Relaxed crystal structures

TiTaCNBr2 (Pmm2), relaxed in r2SCAN:
{"group": "Pmm2", "cell": {"a": 3.428, "b": 4.066, "c": 8.633}, "sites": [["Ti", "1a", 0, 0, 0.0886], ["C", "1b", 0, 0.5, 0.0474], ["Br", "1c", 0.5, 0, 0.3173], ["Ta", "1d", 0.5, 0.5, 0.9159], ["N", "1c", 0.5, 0, 0.9548], ["Br", "1b", 0, 0.5, 0.6745]]}

TiNI (P4/nmm), relaxed in r2SCAN+rVV10:
{"group": "P4/nmm", "origin": 2, "cell": {"a": 3.859, "c": 9.369}, "sites": [["Ti", "2c", 0.25, 0.25, 0.0597], ["N", "2a", 0.75, 0.25, 0], ["I", "2c", 0.25, 0.25, 0.3329]]}

Ti2N2ICl (Pmma), relaxed in r2SCAN+rVV10:
{"group": "Pmma", "cell": {"a": 5.364, "b": 5.356, "c": 9.211}, "sites": [["Ti", "2e", 0.25, 0, 0.0686], ["Ti", "2f", 0.25, 0.5, 0.9302], ["N", "4g", 0, 0.2505, 0], ["I", "2e", 0.25, 0, 0.3453], ["Cl", "2f", 0.25, 0.5, 0.6923]]}

TiNBr (P4/nmm), relaxed in r2SCAN:
{"group": "P4/nmm", "origin": 2, "cell": {"a": 3.794, "c": 8.997}, "sites": [["Ti", "2c", 0.25, 0.25, 0.0715], ["N", "2a", 0.75, 0.25, 0], ["Br", "2c", 0.25, 0.25, 0.3312]]}

TiNBr (P4/nmm), relaxed in r2SCAN+rVV10:
{"group": "P4/nmm", "origin": 2, "cell": {"a": 3.782, "c": 8.73}, "sites": [["Ti", "2c", 0.25, 0.25, 0.074], ["N", "2a", 0.75, 0.25, 0], ["Br", "2c", 0.25, 0.25, 0.3413]]}

Ti2N2BrF (P4mm), relaxed in r2SCAN+rVV10:
{"group": "P4mm", "cell": {"a": 3.772, "c": 7.451}, "sites": [["Ti", "1a", 0, 0, 0.088], ["Br", "1a", 0, 0, 0.3999], ["N", "2c", 0.5, 0, -0.0008], ["Ti", "1b", 0.5, 0.5, 0.9105], ["F", "1b", 0.5, 0.5, 0.6749]]}

Ti7NbN8SBr7 (P4mm), relaxed in r2SCAN:
{"group": "P4mm", "cell": {"a": 7.617, "c": 8.95}, "sites": [["Nb", "1a", 0, 0, 0.0821], ["S", "1a", 0, 0, 0.3227], ["Ti", "2c", 0.5, 0, 0.0721], ["Br", "2c", 0.5, 0, 0.3331], ["Ti", "1b", 0.5, 0.5, 0.0716], ["Br", "1b", 0.5, 0.5, 0.3324], ["Ti", "4d", 0.2518, 0.2518, 0.9267], ["Br", "4d", 0.2504, 0.2504, 0.6661], ["N", "4e", 0.2534, 0, -0.0025], ["N", "4f", 0.2507, 0.5, -0.0006]]}

Ti4N4IBr3 (P4mm), relaxed in r2SCAN:
{"group": "P4mm", "cell": {"a": 5.388, "c": 9.25}, "sites": [["Ti", "1a", 0, 0, 0.0675], ["I", "1a", 0, 0, 0.3438], ["Ti", "1b", 0.5, 0.5, 0.0676], ["Br", "1b", 0.5, 0.5, 0.3201], ["Ti", "2c", 0.5, 0, 0.932], ["Br", "2c", 0.5, 0, 0.6791], ["N", "4d", 0.2501, 0.2501, 0]]}

Ti15MoN17Br15 (P4mm), relaxed in r2SCAN:
{"group": "P4mm", "cell": {"a": 10.742, "c": 8.994}, "sites": [["Mo", "1a", 0, 0, 0.0701], ["N", "1a", 0, 0, 0.2524], ["Ti", "2c", 0.5, 0, 0.072], ["Br", "2c", 0.5, 0, 0.3317], ["Ti", "1b", 0.5, 0.5, 0.0722], ["Br", "1b", 0.5, 0.5, 0.3322], ["Ti", "4d", 0.2499, 0.2499, 0.0717], ["Br", "4d", 0.244, 0.244, 0.3312], ["Ti", "4e", 0.2526, 0, 0.9249], ["Br", "4e", 0.2521, 0, 0.6656], ["Ti", "4f", 0.2504, 0.5, 0.9289], ["Br", "4f", 0.251, 0.5, 0.6691], ["N", "4d", 0.1275, 0.1275, -0.0068], ["N", "4d", 0.3751, 0.3751, 0.0006], ["N", "8g", 0.1249, 0.3754, -0.0001]]}

AlTi14NbN16Br15Cl (P4mm), relaxed in r2SCAN+rVV10:
{"group": "P4mm", "cell": {"a": 10.691, "c": 8.726}, "sites": [["Nb", "1a", 0, 0, 0.0833], ["Br", "1a", 0, 0, 0.3586], ["Ti", "2c", 0.5, 0, 0.0737], ["Br", "2c", 0.5, 0, 0.341], ["Al", "1b", 0.5, 0.5, 0.0715], ["Cl", "1b", 0.5, 0.5, 0.3147], ["Ti", "4d", 0.2539, 0.2539, 0.0746], ["Br", "4d", 0.2549, 0.2549, 0.3419], ["Ti", "4e", 0.2526, 0, 0.9264], ["Br", "4e", 0.2512, 0, 0.659], ["Ti", "4f", 0.2521, 0.5, 0.9238], ["Br", "4f", 0.2517, 0.5, 0.6565], ["N", "4d", 0.1248, 0.1248, 0.003], ["N", "4d", 0.3751, 0.3751, -0.0008], ["N", "8g", 0.125, 0.375, -0.001]]}

Ti2N2BrF (P4/nmm), relaxed in r2SCAN+rVV10:
{"group": "P4/nmm", "origin": 2, "cell": {"a": 3.772, "c": 13.577}, "sites": [["Ti", "2c", 0.25, 0.25, 0.1287], ["F", "2c", 0.25, 0.25, 0.9969], ["N", "4f", 0.75, 0.25, 0.1784], ["Ti", "2c", 0.25, 0.25, 0.774], ["Br", "2c", 0.25, 0.25, 0.6021]]}

Ti23MoN25Br12F11 (Pmm2), relaxed in r2SCAN+rVV10:
{"group": "Pmm2", "cell": {"a": 7.556, "b": 11.335, "c": 13.551}, "sites": [["Mo", "1a", 0, 0, 0.1279], ["N", "1a", 0, 0, 0.0056], ["Ti", "1c", 0.5, 0, 0.1271], ["Ti", "2g", 0, 0.3344, 0.1279], ["Ti", "2h", 0.5, 0.3351, 0.1277], ["F", "1c", 0.5, 0, 0.9953], ["F", "2g", 0, 0.3286, 0.9962], ["F", "2h", 0.5, 0.3462, 0.9962], ["N", "2e", 0.254, 0, 0.1799], ["N", "4i", 0.2505, 0.3341, 0.1784], ["N", "2g", 0, 0.1699, 0.1793], ["N", "2h", 0.5, 0.1674, 0.1782], ["N", "1b", 0, 0.5, 0.1802], ["N", "1d", 0.5, 0.5, 0.179], ["Ti", "4i", 0.2524, 0.1685, 0.2263], ["Ti", "2f", 0.2496, 0.5, 0.227], ["Br", "4i", 0.2506, 0.1671, 0.3982], ["Br", "2f", 0.2501, 0.5, 0.399], ["Ti", "4i", 0.2509, 0.1672, 0.8724], ["Ti", "2f", 0.2496, 0.5, 0.8711], ["F", "4i", 0.2658, 0.1746, 0.0042], ["F", "2f", 0.2376, 0.5, 0.0034], ["N", "2e", 0.2511, 0, 0.8235], ["N", "4i", 0.2502, 0.3334, 0.8217], ["N", "2g", 0, 0.1673, 0.8233], ["N", "2h", 0.5, 0.1671, 0.8218], ["N", "1b", 0, 0.5, 0.8216], ["N", "1d", 0.5, 0.5, 0.821], ["Ti", "1a", 0, 0, 0.7783], ["Ti", "1c", 0.5, 0, 0.7753], ["Ti", "2g", 0, 0.3329, 0.7747], ["Ti", "2h", 0.5, 0.3336, 0.7741], ["Br", "1a", 0, 0, 0.6057], ["Br", "1c", 0.5, 0, 0.6029], ["Br", "2g", 0, 0.3327, 0.6024], ["Br", "2h", 0.5, 0.3332, 0.6018]]}
